Relaxed point defects in Cd2SnGeN4 (I-4)

Each is one defect in a periodic cell, named by the atoms that it adds and removes. Nearby atoms may have rearranged, and its site needn't be the most stable one. Unless it was free, the lattice is the bulk crystal's, which may come from another functional.

One Ge vacancy (Cd16Ge7N32Sn8, charge -4), relaxed in r2SCAN:
63
Lattice="-9.993 0 0 0 -9.993 0 -4.9965 -4.9965 9.1622" pbc="T T T"
Cd -0.019 -9.999 0.017
Sn -7.488 -7.463 0.019
Sn -2.504 -7.516 0.019
Cd -9.977 -4.984 0.015
N -8.502 -8.811 1.21
N -6.496 -6.152 1.247
N -1.487 -6.175 1.214
N -3.467 -3.825 1.181
N -6.523 -1.17 1.179
N -3.495 -8.821 1.254
N -8.528 -3.826 1.275
N -1.474 -1.166 1.263
Cd -4.997 -2.499 2.217
Ge -7.5 -10.007 2.27
Ge -2.484 -9.999 2.311
Cd -5 -7.488 2.288
Ge -7.507 -4.989 2.315
Ge -2.489 -4.984 2.275
Cd -10.002 -2.497 2.296
Cd -9.991 -7.495 2.362
N -8.663 -11.017 3.316
N -6.327 -8.996 3.329
N -3.663 -5.994 3.336
N -11.321 -3.976 3.33
N -3.679 -11.003 3.37
N -11.319 -9.022 3.402
N -8.664 -5.969 3.406
N -6.311 -3.987 3.374
Cd -7.504 -12.472 4.562
Sn -9.926 -9.974 4.627
Sn -5.023 -9.989 4.563
Sn -10.055 -5.022 4.635
Sn -4.965 -4.999 4.569
Cd -2.49 -2.515 4.567
Cd -12.42 -7.492 4.654
Cd -7.566 -7.503 4.667
N -10.991 -11.358 5.766
N -5.983 -11.336 5.789
N -8.898 -8.744 5.78
N -4.028 -8.661 5.763
N -5.962 -6.329 5.762
N -11.103 -6.246 5.784
N -4.004 -3.656 5.798
N -8.992 -3.634 5.768
Ge -9.991 -12.491 6.873
Ge -4.994 -12.488 6.874
Cd -12.478 -9.981 6.86
Cd -7.508 -9.973 6.866
Ge -4.995 -7.495 6.874
Cd -12.477 -5.014 6.881
Cd -7.498 -5 6.863
N -11.16 -13.458 7.984
N -6.152 -13.473 7.958
N -13.831 -11.498 7.954
N -8.823 -11.515 7.977
N -11.269 -8.6 7.968
N -6.136 -8.493 7.975
N -13.856 -6.494 7.981
N -8.726 -6.37 7.962
Cd -9.995 -9.908 9.071
Sn -12.481 -7.561 9.126
Sn -7.516 -7.424 9.114
Cd -9.986 -5.066 9.082

One Ge vacancy (Cd16Ge7N32Sn8, charge -2, atomic moments summing to 1.4 μB), loosely relaxed in r2SCAN:
63
Lattice="-9.993 0 0 0 -9.993 0 -4.9965 -4.9965 9.1622" pbc="T T T"
Cd -0.006 -9.991 0.004
Sn -7.504 -7.467 0.008
Sn -2.494 -7.522 0.009
Cd -9.982 -4.99 0.017
Cd -4.949 -5.003 -0.001
Sn -2.479 -2.494 0
N -8.507 -8.809 1.212
N -3.508 -8.837 1.22
N -6.501 -6.156 1.234
N -1.495 -6.174 1.205
N -8.497 -3.813 1.225
N -3.477 -3.831 1.209
N -6.515 -1.16 1.208
N -1.483 -1.16 1.238
Ge -7.51 -9.986 2.286
Ge -2.498 -9.997 2.3
Cd -9.997 -7.485 2.341
Cd -4.995 -7.492 2.293
Ge -7.502 -4.982 2.301
Ge -2.484 -4.997 2.288
Cd -9.989 -2.498 2.292
Cd -4.997 -2.496 2.254
N -8.673 -10.996 3.342
N -3.665 -5.999 3.344
N -11.311 -3.975 3.324
N -3.679 -10.994 3.368
N -11.333 -9.004 3.383
N -6.34 -8.981 3.353
N -8.677 -5.953 3.379
N -6.319 -3.986 3.368
Cd -7.508 -12.481 4.565
Sn -9.979 -9.976 4.606
Sn -5.02 -9.987 4.567
Cd -7.542 -7.452 4.605
Sn -10.063 -5.03 4.634
Sn -4.973 -4.994 4.566
Cd -2.491 -2.514 4.556
Cd -12.421 -7.469 4.655
N -8.82 -8.779 5.727
N -10.998 -11.34 5.775
N -5.992 -11.334 5.782
N -4.02 -8.655 5.765
N -11.048 -6.29 5.823
N -5.974 -6.322 5.77
N -4.004 -3.65 5.784
N -9.003 -3.641 5.768
Cd -12.512 -10.001 6.824
Cd -12.47 -5.004 6.831
Cd -7.497 -4.988 6.819
Ge -9.995 -12.49 6.867
Ge -4.999 -12.493 6.862
Cd -7.478 -10.017 6.904
Ge -4.996 -7.492 6.865
N -6.159 -13.492 7.942
N -13.842 -11.489 7.947
N -11.176 -13.45 7.962
N -8.818 -11.523 7.966
N -6.139 -8.496 7.961
N -13.845 -6.485 7.955
N -11.279 -8.7 8.074
N -8.699 -6.321 8.07
Sn -12.493 -7.487 9.138
Cd -10.045 -5 9.123

One Ge vacancy (Cd16Ge7N32Sn8, charge -3, atomic moments summing to 0.7 μB), loosely relaxed in r2SCAN:
63
Lattice="-9.993 0 0 0 -9.993 0 -4.9965 -4.9965 9.1622" pbc="T T T"
Sn -7.493 -7.467 0.019
Sn -2.508 -7.523 0.023
Cd -9.969 -4.976 0.032
Cd -0.013 -0.008 0.009
N -8.51 -8.809 1.218
N -3.517 -8.836 1.237
N -1.498 -6.168 1.207
N -3.468 -3.819 1.187
N -6.525 -1.168 1.189
N -6.502 -6.16 1.253
N -8.506 -3.799 1.26
N -1.467 -1.161 1.27
Cd -4.998 -2.497 2.225
Ge -7.504 -9.995 2.275
Ge -2.499 -9.999 2.301
Cd -10 -7.478 2.341
Cd -4.998 -7.492 2.29
Ge -7.503 -4.977 2.306
Ge -2.491 -4.98 2.278
Cd -9.985 -2.491 2.299
N -3.669 -5.988 3.336
N -11.32 -3.965 3.325
N -8.661 -10.983 3.364
N -3.684 -10.996 3.373
N -11.343 -8.994 3.388
N -6.348 -8.987 3.362
N -8.677 -5.951 3.389
N -6.314 -3.982 3.375
Cd -7.502 -12.485 4.574
Sn -10.021 -10.006 4.595
Sn -5.019 -9.988 4.574
Cd -7.516 -7.424 4.604
Sn -10.064 -5.013 4.633
Sn -4.966 -4.99 4.57
Cd -2.502 -2.517 4.562
Cd -12.443 -7.47 4.657
N -8.773 -8.828 5.664
N -11.008 -11.358 5.787
N -5.995 -11.329 5.797
N -4.03 -8.658 5.769
N -11.074 -6.271 5.784
N -5.956 -6.317 5.777
N -8.999 -3.633 5.773
N -4.008 -3.648 5.801
Ge -9.995 -12.498 6.882
Ge -5.003 -12.49 6.883
Cd -12.509 -9.989 6.874
Ge -4.989 -7.491 6.881
Cd -12.47 -5.016 6.856
Cd -7.504 -5.002 6.864
Cd -7.464 -10.015 6.951
N -11.234 -8.634 7.949
N -8.725 -6.407 7.944
N -11.165 -13.466 7.983
N -6.162 -13.48 7.959
N -13.844 -11.501 7.966
N -8.83 -11.514 7.981
N -6.134 -8.487 7.982
N -13.838 -6.494 7.978
Cd -9.994 -9.928 9.113
Sn -12.443 -7.56 9.097
Sn -7.509 -7.423 9.13
Cd -9.993 -5.086 9.06

One Ge vacancy (Cd16Ge7N32Sn8, charge -1, atomic moments summing to 2.1 μB), loosely relaxed in r2SCAN:
63
Lattice="-9.993 0 0 0 -9.993 0 -4.9965 -4.9965 9.1622" pbc="T T T"
Cd -10 -9.998 0.016
Sn -7.498 -7.465 0.019
Sn -2.491 -7.517 0.012
Cd -9.985 -4.99 0.012
N -8.498 -8.817 1.213
N -3.503 -8.832 1.225
N -6.485 -6.154 1.233
N -1.49 -6.174 1.214
N -8.5 -3.819 1.23
N -3.476 -3.836 1.216
N -6.515 -1.167 1.217
N -1.491 -1.174 1.234
Ge -7.506 -9.992 2.292
Ge -2.502 -10.008 2.293
Cd -9.991 -7.498 2.319
Cd -4.994 -7.494 2.293
Ge -7.486 -4.981 2.294
Ge -2.483 -5.002 2.29
Cd -9.991 -2.494 2.282
Cd -4.996 -2.5 2.257
N -11.314 -3.985 3.348
N -8.67 -11.001 3.354
N -3.678 -10.997 3.371
N -11.324 -9.016 3.365
N -6.337 -8.989 3.361
N -8.659 -5.974 3.365
N -3.653 -5.999 3.366
N -6.316 -3.989 3.375
Cd -7.494 -12.478 4.572
Sn -9.993 -9.998 4.596
Sn -5.022 -10.002 4.576
Cd -2.505 -7.557 4.581
Cd -7.498 -7.45 4.591
Sn -9.977 -4.971 4.579
Sn -4.972 -4.99 4.576
Cd -2.496 -2.504 4.564
N -8.826 -8.763 5.688
N -11.201 -6.186 5.653
N -10.996 -11.347 5.784
N -5.995 -11.336 5.799
N -4.03 -8.673 5.784
N -5.965 -6.321 5.779
N -3.996 -3.651 5.794
N -8.986 -3.645 5.794
Cd -12.504 -10.002 6.841
Cd -7.472 -4.993 6.841
Ge -9.991 -12.489 6.88
Ge -4.994 -12.491 6.877
Cd -7.488 -10.006 6.905
Ge -4.996 -7.496 6.875
Cd -12.513 -4.962 6.924
N -11.168 -13.457 7.973
N -6.151 -13.493 7.956
N -13.832 -11.489 7.957
N -8.816 -11.516 7.968
N -11.256 -8.657 8.036
N -6.15 -8.493 7.964
N -13.837 -6.493 7.963
N -8.727 -6.321 8.052
Cd -9.955 -9.979 9.146
Sn -12.483 -7.501 9.147
Sn -7.499 -7.49 9.153
Cd -10.038 -5.001 9.156

One Sn vacancy (Cd16Ge8N32Sn7, charge -4), relaxed in r2SCAN:
63
Lattice="-9.993 0 0 0 -9.993 0 -4.9965 -4.9965 9.1622" pbc="T T T"
Cd -4.999 -9.989 0.003
Sn -2.49 -7.497 0.016
Sn -7.509 -2.501 0.013
Cd -9.995 -9.994 0.063
N -8.445 -8.834 1.199
N -3.536 -8.824 1.175
N -1.474 -6.176 1.224
N -6.491 -6.146 1.201
N -3.5 -3.851 1.205
N -8.521 -3.823 1.222
N -6.458 -1.176 1.167
N -1.548 -1.165 1.203
Ge -7.484 -10.044 2.309
Ge -2.505 -9.951 2.314
Cd -4.979 -7.482 2.284
Ge -7.512 -4.992 2.281
Ge -2.479 -5.008 2.284
Cd -5.016 -2.513 2.28
Cd -9.975 -7.677 2.446
Cd -10.013 -2.311 2.461
N -3.706 -11.009 3.349
N -6.285 -8.982 3.344
N -8.668 -6.004 3.348
N -11.317 -3.993 3.349
N -8.601 -10.97 3.36
N -11.392 -8.997 3.354
N -3.65 -5.985 3.384
N -6.346 -4.01 3.378
Cd -12.433 -12.425 4.592
Cd -7.577 -12.428 4.563
Sn -4.997 -9.995 4.592
Cd -12.417 -7.557 4.568
Cd -7.559 -7.571 4.586
Sn -9.994 -5.001 4.572
Sn -5.001 -4.998 4.579
N -10.985 -11.4 5.798
N -6.009 -11.321 5.81
N -3.991 -8.667 5.812
N -9.012 -8.581 5.799
N -11.009 -6.288 5.818
N -5.987 -6.346 5.778
N -8.982 -3.706 5.814
N -4.017 -3.652 5.781
Cd -12.302 -9.974 6.694
Cd -7.699 -10.017 6.687
Ge -10.045 -12.506 6.851
Ge -4.994 -12.476 6.88
Ge -9.946 -7.483 6.858
Ge -5.007 -7.514 6.879
Cd -12.51 -4.98 6.873
Cd -7.484 -5.016 6.874
N -13.816 -11.468 7.936
N -6.183 -8.52 7.932
N -11.17 -13.534 7.992
N -6.15 -13.496 7.96
N -8.835 -11.543 7.959
N -11.156 -8.447 7.963
N -13.844 -6.494 7.959
N -8.823 -6.453 7.999
Sn -12.493 -12.481 9.145
Cd -9.992 -9.994 9.098
Sn -7.495 -7.509 9.148
Cd -5.001 -9.992 9.155

One Sn vacancy (Cd16Ge8N32Sn7, charge -2, atomic moments summing to 1.4 μB), loosely relaxed in r2SCAN:
63
Lattice="-9.993 0 0 0 -9.993 0 -4.9965 -4.9965 9.1622" pbc="T T T"
Cd -10.001 -9.986 0.039
Sn -2.48 -7.5 0.027
Cd -0.005 -4.999 0.001
Sn -7.542 -2.503 0.012
Cd -4.997 0.001 0.001
N -8.465 -8.81 1.184
N -3.532 -8.834 1.179
N -1.482 -6.164 1.227
N -6.509 -6.14 1.207
N -8.542 -3.806 1.247
N -3.509 -3.848 1.205
N -6.487 -1.182 1.188
N -1.546 -1.158 1.181
Ge -7.451 -9.961 2.248
Ge -2.484 -9.949 2.315
Cd -4.979 -7.474 2.267
Ge -7.522 -4.988 2.292
Ge -2.496 -5.007 2.291
Cd -5.006 -2.518 2.29
Cd -10.007 -7.637 2.419
Cd -10.085 -2.392 2.384
N -8.518 -11.117 3.223
N -3.698 -11.003 3.337
N -11.322 -9.048 3.371
N -6.308 -8.972 3.355
N -8.685 -5.999 3.358
N -3.661 -5.995 3.381
N -11.344 -3.995 3.375
N -6.351 -4.003 3.382
Cd -12.422 -7.583 4.518
Cd -7.53 -12.485 4.623
Cd -12.422 -12.393 4.593
Sn -4.988 -9.995 4.576
Cd -7.536 -7.519 4.55
Sn -10.009 -4.997 4.579
Sn -4.997 -4.997 4.581
N -10.977 -11.36 5.84
N -5.996 -11.326 5.789
N -4.004 -8.655 5.79
N -11.022 -6.314 5.799
N -6.011 -6.339 5.778
N -8.995 -3.7 5.818
N -3.999 -3.645 5.771
N -8.885 -8.554 5.942
Cd -12.367 -9.962 6.709
Cd -7.575 -10.067 6.813
Ge -10.017 -12.501 6.874
Ge -4.984 -12.48 6.871
Ge -10.029 -7.461 6.9
Ge -5.014 -7.51 6.864
Cd -12.517 -4.985 6.863
Cd -7.483 -5.003 6.881
N -13.816 -11.451 7.918
N -6.188 -8.519 7.926
N -13.854 -6.492 7.948
N -11.171 -13.525 7.979
N -6.15 -13.485 7.952
N -8.829 -11.537 7.979
N -11.181 -8.465 7.977
N -8.832 -6.482 7.968
Sn -12.497 -12.457 9.13
Cd -10 -10 9.119
Sn -7.501 -7.515 9.152

One Sn vacancy (Cd16Ge8N32Sn7, charge -3, atomic moments summing to 0.7 μB), loosely relaxed in r2SCAN:
63
Lattice="-9.993 0 0 0 -9.993 0 -4.9965 -4.9965 9.1622" pbc="T T T"
Sn -2.486 -7.5 0.02
Cd -0.002 -4.998 0.003
Sn -7.531 -2.503 0.022
Cd -9.994 -9.991 0.055
N -8.447 -8.834 1.194
N -3.53 -8.84 1.164
N -1.482 -6.169 1.224
N -6.504 -6.147 1.202
N -8.539 -3.815 1.241
N -3.509 -3.85 1.204
N -6.456 -1.179 1.159
N -1.545 -1.163 1.194
Ge -7.474 -10.03 2.293
Ge -2.496 -9.952 2.315
Cd -4.973 -7.483 2.261
Ge -7.519 -4.992 2.284
Ge -2.486 -5.002 2.288
Cd -5.018 -2.516 2.289
Cd -9.989 -7.661 2.411
Cd -10.019 -2.299 2.471
N -3.698 -11.011 3.343
N -6.281 -8.982 3.336
N -8.58 -10.965 3.359
N -11.372 -9 3.357
N -8.681 -6.006 3.351
N -3.661 -5.986 3.375
N -11.326 -3.985 3.355
N -6.354 -4.009 3.381
Cd -12.448 -7.565 4.539
Cd -7.513 -7.535 4.523
Cd -12.414 -12.4 4.604
Cd -7.576 -12.437 4.571
Sn -4.992 -10.002 4.579
Sn -10.002 -4.992 4.569
Sn -5.002 -4.995 4.576
N -10.969 -11.354 5.816
N -5.994 -11.336 5.793
N -4.004 -8.668 5.804
N -11.022 -6.307 5.796
N -6.002 -6.346 5.775
N -8.995 -3.702 5.817
N -4.006 -3.655 5.775
N -8.874 -8.524 5.92
Cd -12.358 -9.991 6.709
Cd -7.606 -10.075 6.77
Ge -10.048 -12.494 6.855
Ge -4.988 -12.488 6.877
Ge -10.028 -7.463 6.889
Ge -5.014 -7.518 6.871
Cd -12.517 -4.982 6.872
Cd -7.486 -5.004 6.864
N -13.827 -11.475 7.942
N -6.193 -8.529 7.924
N -11.168 -13.538 7.984
N -6.155 -13.499 7.955
N -8.837 -11.542 7.969
N -11.182 -8.466 7.965
N -13.853 -6.5 7.953
N -8.819 -6.496 7.957
Sn -12.493 -12.482 9.139
Cd -10 -10.001 9.112
Sn -7.491 -7.518 9.159
Cd -9.987 -5.002 9.15

One Sn vacancy (Cd16Ge8N32Sn7, charge -1, atomic moments summing to 2.1 μB), loosely relaxed in r2SCAN:
63
Lattice="-9.993 0 0 0 -9.993 0 -4.9965 -4.9965 9.1622" pbc="T T T"
Cd -9.992 -9.995 0.024
Sn -2.473 -7.496 0.011
Cd 0 -4.997 0
Sn -7.519 -2.497 0.018
N -8.464 -8.823 1.184
N -3.519 -8.826 1.186
N -1.472 -6.183 1.238
N -6.5 -6.143 1.209
N -3.493 -3.852 1.213
N -8.521 -3.817 1.237
N -6.478 -1.168 1.198
N -1.53 -1.179 1.181
Ge -7.475 -9.979 2.282
Ge -2.543 -10.025 2.253
Cd -4.993 -7.477 2.28
Ge -7.502 -4.985 2.296
Ge -2.487 -5.013 2.296
Cd -5.005 -2.521 2.284
Cd -9.927 -7.555 2.351
Cd -10.039 -2.426 2.363
N -11.45 -8.872 3.21
N -8.58 -11.071 3.264
N -3.685 -11.008 3.365
N -6.307 -8.978 3.358
N -8.655 -5.988 3.376
N -3.657 -6 3.381
N -11.324 -4.006 3.37
N -6.335 -3.998 3.384
Cd -12.455 -12.467 4.572
Cd -7.525 -12.458 4.589
Sn -5.001 -9.994 4.585
Cd -12.473 -7.516 4.606
Cd -7.534 -7.534 4.581
Sn -9.991 -5 4.587
Sn -4.997 -5.001 4.584
N -5.992 -11.331 5.794
N -4.005 -8.66 5.795
N -11.004 -6.315 5.807
N -6.001 -6.34 5.785
N -8.983 -3.681 5.805
N -3.993 -3.657 5.78
N -11.076 -11.403 5.9
N -8.931 -8.599 5.876
Cd -7.58 -10.036 6.783
Cd -12.42 -9.944 6.804
Ge -9.981 -12.509 6.887
Ge -4.984 -12.485 6.87
Ge -10 -7.495 6.877
Ge -5.011 -7.507 6.876
Cd -12.509 -4.996 6.873
Cd -7.482 -5.007 6.874
N -13.811 -11.465 7.928
N -6.176 -8.525 7.933
N -11.17 -13.506 7.963
N -6.146 -13.491 7.952
N -8.82 -11.52 7.976
N -11.167 -8.466 7.979
N -13.841 -6.499 7.954
N -8.835 -6.482 7.968
Sn -12.49 -12.465 9.145
Cd -9.992 -9.992 9.134
Sn -7.503 -7.526 9.139
Cd -10.005 -4.996 9.148

One interstitial N atom (Cd16Ge8N33Sn8, charge +1, atomic moments summing to 1.5 μB), loosely relaxed in r2SCAN:
65
Lattice="-9.993 0 0 0 -9.993 0 -4.9965 -4.9965 9.1622" pbc="T T T"
Cd -9.985 -5.004 0.011
Sn -7.474 -2.516 0.006
Sn -2.529 -2.524 0.004
N -8.085 -8.855 1.17
N -9.375 -8.782 1.196
N -3.476 -8.83 1.212
N -6.452 -6.138 1.234
N -1.556 -6.113 1.174
N -8.48 -3.84 1.215
N -3.526 -3.83 1.22
N -6.417 -1.227 1.219
N -1.533 -1.203 1.229
Ge -2.494 -9.999 2.304
Cd -4.96 -7.499 2.292
Ge -7.486 -4.993 2.306
Ge -2.525 -4.978 2.292
Cd -9.984 -2.493 2.261
Cd -4.961 -2.537 2.34
Ge -7.312 -10.129 2.4
Cd -10.266 -7.276 2.551
N -11.319 -3.992 3.347
N -8.64 -10.988 3.352
N -3.649 -11.006 3.379
N -11.381 -9.007 3.448
N -6.255 -9.007 3.412
N -8.652 -5.991 3.39
N -3.661 -5.993 3.383
N -6.328 -4.011 3.396
Cd -7.462 -12.488 4.598
Sn -9.974 -9.983 4.573
Sn -4.934 -10.009 4.619
Cd -12.525 -7.468 4.647
Cd -7.475 -7.505 4.573
Sn -9.995 -4.958 4.585
Sn -4.988 -5.005 4.599
Cd -12.468 -2.506 4.581
N -10.966 -11.327 5.777
N -5.972 -11.319 5.799
N -8.977 -8.657 5.785
N -3.979 -8.671 5.83
N -10.971 -6.316 5.79
N -5.977 -6.349 5.806
N -3.979 -3.671 5.8
N -8.975 -3.642 5.763
Ge -9.947 -12.475 6.845
Cd -12.452 -9.982 6.835
Cd -7.543 -5.027 6.796
Ge -4.989 -12.504 6.861
Cd -7.473 -9.988 6.865
Ge -9.98 -7.496 6.861
Ge -4.99 -7.524 6.886
Cd -12.472 -4.993 6.875
N -11.1 -13.494 7.916
N -6.229 -13.475 7.86
N -13.82 -11.487 7.942
N -8.813 -11.477 7.941
N -11.15 -8.49 7.937
N -13.792 -6.51 7.943
N -8.822 -6.499 7.942
N -6.158 -8.496 7.976
Cd -5.267 -5.183 8.872
Sn -12.342 -12.347 9.037
Sn -7.492 -12.495 9.147
Cd -9.963 -9.972 9.137
Cd -9.961 -4.999 9.16

One interstitial N atom (Cd16Ge8N33Sn8, charge +3), loosely relaxed in r2SCAN:
65
Lattice="-9.993 0 0 0 -9.993 0 -4.9965 -4.9965 9.1622" pbc="T T T"
Cd -9.936 -9.994 0.008
Cd -5.029 -9.971 0
N -2.451 -5.004 0.342
N -1.907 -5.957 1.085
N -3.037 -4.05 1.055
N -8.466 -8.831 1.205
N -3.505 -8.821 1.244
N -6.487 -6.166 1.215
N -8.484 -3.801 1.212
N -1.474 -1.155 1.243
N -6.5 -1.136 1.201
Ge -7.482 -9.982 2.304
Ge -2.487 -9.985 2.3
Cd -5.007 -7.487 2.299
Ge -7.486 -4.985 2.264
Cd -9.963 -2.486 2.299
Cd -9.835 -7.601 2.427
Cd -5.14 -2.36 2.433
Ge -2.488 -4.991 2.712
N -8.661 -5.979 3.34
N -6.31 -3.984 3.336
N -8.653 -10.977 3.371
N -3.662 -10.993 3.358
N -11.306 -8.972 3.355
N -6.313 -8.987 3.373
N -3.722 -6.019 3.505
N -11.25 -3.954 3.502
Cd -7.496 -12.455 4.591
Cd -12.509 -12.429 4.643
Sn -9.974 -9.995 4.595
Sn -4.99 -9.967 4.6
Cd -12.449 -7.538 4.644
Cd -7.474 -7.505 4.587
Sn -5.058 -4.951 4.649
Sn -9.912 -5.016 4.654
N -10.989 -11.31 5.791
N -5.984 -11.314 5.8
N -8.98 -8.653 5.8
N -3.974 -8.659 5.799
N -10.971 -6.332 5.799
N -6.015 -6.326 5.792
N -8.949 -3.645 5.799
N -3.994 -3.641 5.796
Ge -10.017 -12.512 6.841
Cd -12.473 -9.985 6.85
Ge -4.947 -7.447 6.837
Cd -12.479 -4.984 6.847
Cd -7.482 -4.988 6.831
Ge -4.985 -12.475 6.87
Cd -7.483 -9.983 6.855
Ge -9.979 -7.495 6.871
N -11.171 -13.494 7.928
N -6.114 -13.521 7.945
N -8.852 -11.533 7.909
N -6.114 -8.425 7.901
N -13.788 -6.464 7.926
N -8.85 -6.445 7.944
N -13.814 -11.496 7.959
N -11.144 -8.47 7.964
Sn -7.578 -12.662 9.029
Cd -10.132 -10.085 9.007
Cd -14.814 -9.867 8.984
Sn -7.392 -7.312 9.03
Sn -12.479 -12.504 9.156
Sn -12.479 -7.457 9.154

One interstitial N atom (Cd16Ge8N33Sn8, charge -1), loosely relaxed in r2SCAN:
65
Lattice="-9.993 0 0 0 -9.993 0 -4.9965 -4.9965 9.1622" pbc="T T T"
Cd -9.975 -5.011 0.009
N -9.415 -8.803 1.207
N -8.081 -8.847 1.213
N -3.483 -8.832 1.202
N -6.418 -6.102 1.249
N -1.594 -6.075 1.152
N -8.473 -3.832 1.211
N -3.549 -3.82 1.222
N -6.374 -1.264 1.202
N -1.578 -1.242 1.255
Ge -7.311 -10.147 2.346
Ge -2.509 -9.998 2.307
Cd -4.957 -7.499 2.311
Ge -7.474 -4.975 2.31
Ge -2.544 -4.962 2.289
Cd -9.981 -2.491 2.27
Cd -10.24 -7.27 2.436
Cd -4.959 -2.536 2.372
N -8.613 -11.014 3.346
N -11.325 -3.993 3.348
N -3.651 -10.996 3.404
N -11.394 -8.984 3.425
N -6.256 -9.032 3.398
N -8.65 -5.984 3.373
N -3.66 -5.983 3.391
N -6.331 -4.004 3.423
Sn -9.962 -9.967 4.513
Cd -7.481 -7.513 4.54
Cd -7.459 -12.479 4.619
Sn -4.94 -10.002 4.637
Cd -12.514 -7.467 4.636
Sn -9.991 -4.966 4.577
Sn -4.987 -5 4.614
Cd -12.467 -2.505 4.592
N -10.942 -11.316 5.741
N -5.96 -11.323 5.825
N -8.977 -8.659 5.763
N -3.977 -8.658 5.838
N -5.985 -6.36 5.791
N -10.981 -6.305 5.791
N -8.968 -3.654 5.765
N -3.971 -3.672 5.818
Ge -9.951 -12.47 6.827
Cd -12.45 -10.01 6.83
Ge -9.986 -7.501 6.838
Cd -7.531 -5.035 6.807
Ge -4.971 -12.506 6.893
Cd -7.481 -9.982 6.863
Ge -4.999 -7.511 6.893
Cd -12.473 -4.985 6.916
N -11.098 -13.471 7.914
N -6.223 -13.491 7.872
N -8.811 -11.481 7.928
N -11.155 -8.5 7.909
N -8.829 -6.513 7.926
N -13.796 -11.491 7.961
N -6.159 -8.501 7.977
N -13.814 -6.503 7.964
Cd -5.277 -5.181 8.968
Sn -7.49 -12.491 9.143
Sn -12.347 -12.369 9.109
Cd -9.964 -9.969 9.12
Cd -9.966 -4.998 9.134
Sn -12.46 -7.514 9.153
Sn -7.54 -7.53 9.159

One interstitial N atom (Cd16Ge8N33Sn8, charge -3), loosely relaxed in r2SCAN:
65
Lattice="-9.993 0 0 0 -9.993 0 -4.9965 -4.9965 9.1622" pbc="T T T"
Sn -2.54 -7.552 0.031
Sn -7.5 -7.512 0.004
Cd -5.052 -5.038 0.011
Sn -2.391 -2.621 0.09
N -1.584 -0.974 1.112
N -8.51 -8.836 1.211
N -3.638 -8.825 1.224
N -8.326 -3.857 1.182
N -3.742 -3.832 1.228
N -1.137 -3.761 1.208
N -6.523 -1.126 1.18
N -1.554 -6.362 1.288
N -6.507 -6.235 1.25
Ge -2.342 -4.831 2.177
Ge -7.502 -9.988 2.287
Ge -2.546 -9.947 2.261
Cd -9.984 -7.491 2.298
Cd -4.974 -7.446 2.349
Ge -7.452 -4.997 2.299
Cd -5.056 -2.463 2.277
Cd -9.967 -2.485 2.37
N -3.624 -5.937 3.302
N -8.664 -10.99 3.385
N -3.69 -10.969 3.365
N -11.361 -8.99 3.385
N -6.355 -8.995 3.382
N -8.647 -5.983 3.385
N -6.34 -3.984 3.417
N -11.482 -4.09 3.769
Cd -12.451 -7.382 4.513
Sn -4.914 -4.948 4.523
Cd -2.537 -12.413 4.62
Sn -10.029 -9.987 4.569
Sn -5.002 -9.972 4.582
Cd -7.476 -7.476 4.614
Sn -9.958 -5.006 4.649
Cd -7.504 -2.514 4.609
N -3.936 -8.629 5.708
N -5.932 -6.273 5.713
N -10.972 -11.311 5.828
N -5.984 -11.332 5.775
N -8.996 -8.68 5.752
N -10.935 -6.367 5.845
N -4.005 -3.641 5.83
N -8.945 -3.683 5.868
Ge -4.988 -7.49 6.778
Cd -12.474 -5.005 6.807
Ge -9.988 -12.507 6.887
Ge -5.023 -12.497 6.882
Cd -12.51 -9.972 6.852
Cd -7.535 -10.038 6.856
Ge -9.946 -7.539 6.896
Cd -7.445 -5.087 6.91
N -6.251 -8.463 7.644
N -11.169 -13.505 7.949
N -6.186 -13.494 7.943
N -13.82 -11.497 7.943
N -11.159 -8.52 7.918
N -13.811 -6.513 7.908
N -8.837 -11.511 7.964
N -8.771 -6.573 7.976
Cd -5.005 -10.001 9.087
Sn -12.471 -7.505 9.137
Cd -9.965 -5.064 9.106
Cd -4.987 -5.021 9.134

One interstitial N atom (Cd16Ge8N33Sn8, charge +2, atomic moments summing to 0.7 μB), loosely relaxed in r2SCAN:
65
Lattice="-9.993 0 0 0 -9.993 0 -4.9965 -4.9965 9.1622" pbc="T T T"
Cd -9.995 -4.989 0.007
Sn -2.523 -2.519 0.002
Cd -4.955 0 -0.001
N -9.321 -8.801 1.209
N -8.134 -8.836 1.207
N -3.471 -8.831 1.21
N -6.456 -6.151 1.25
N -1.549 -6.116 1.172
N -8.483 -3.844 1.214
N -3.516 -3.822 1.225
N -6.446 -1.207 1.198
N -1.508 -1.189 1.221
Ge -2.482 -9.994 2.294
Cd -4.949 -7.508 2.29
Ge -7.492 -4.989 2.308
Ge -2.522 -4.978 2.294
Cd -9.99 -2.509 2.261
Cd -4.959 -2.534 2.333
Ge -7.291 -10.206 2.471
Cd -10.298 -7.245 2.584
N -11.318 -3.996 3.349
N -8.653 -11.016 3.375
N -3.643 -10.996 3.366
N -11.344 -9.001 3.425
N -6.276 -9.004 3.407
N -8.656 -5.996 3.388
N -3.659 -5.999 3.377
N -6.328 -4.008 3.388
Sn -9.971 -9.989 4.596
Sn -4.937 -10.013 4.613
Cd -7.478 -7.496 4.594
Cd -2.534 -7.47 4.643
Sn -9.998 -4.956 4.594
Sn -4.986 -5.005 4.592
Cd -12.471 -2.507 4.57
Cd -7.46 -2.524 4.623
N -10.98 -11.331 5.786
N -5.978 -11.322 5.796
N -8.972 -8.659 5.794
N -3.987 -8.666 5.812
N -10.97 -6.328 5.782
N -5.981 -6.335 5.809
N -3.975 -3.671 5.793
N -8.98 -3.65 5.782
Ge -4.982 -12.503 6.849
Cd -12.455 -9.959 6.813
Cd -7.546 -5.025 6.804
Ge -9.954 -12.477 6.851
Cd -7.472 -9.989 6.871
Ge -9.979 -7.496 6.865
Ge -4.996 -7.524 6.874
Cd -12.469 -5.001 6.851
N -11.114 -13.506 7.923
N -6.198 -13.474 7.886
N -13.833 -11.466 7.93
N -8.821 -11.48 7.945
N -11.149 -8.496 7.939
N -13.788 -6.511 7.932
N -8.825 -6.496 7.947
N -6.158 -8.489 7.97
Cd -5.285 -5.21 8.826
Sn -12.311 -12.268 8.976
Sn -7.497 -12.493 9.146
Cd -9.954 -9.964 9.146
Sn -12.48 -7.526 9.16
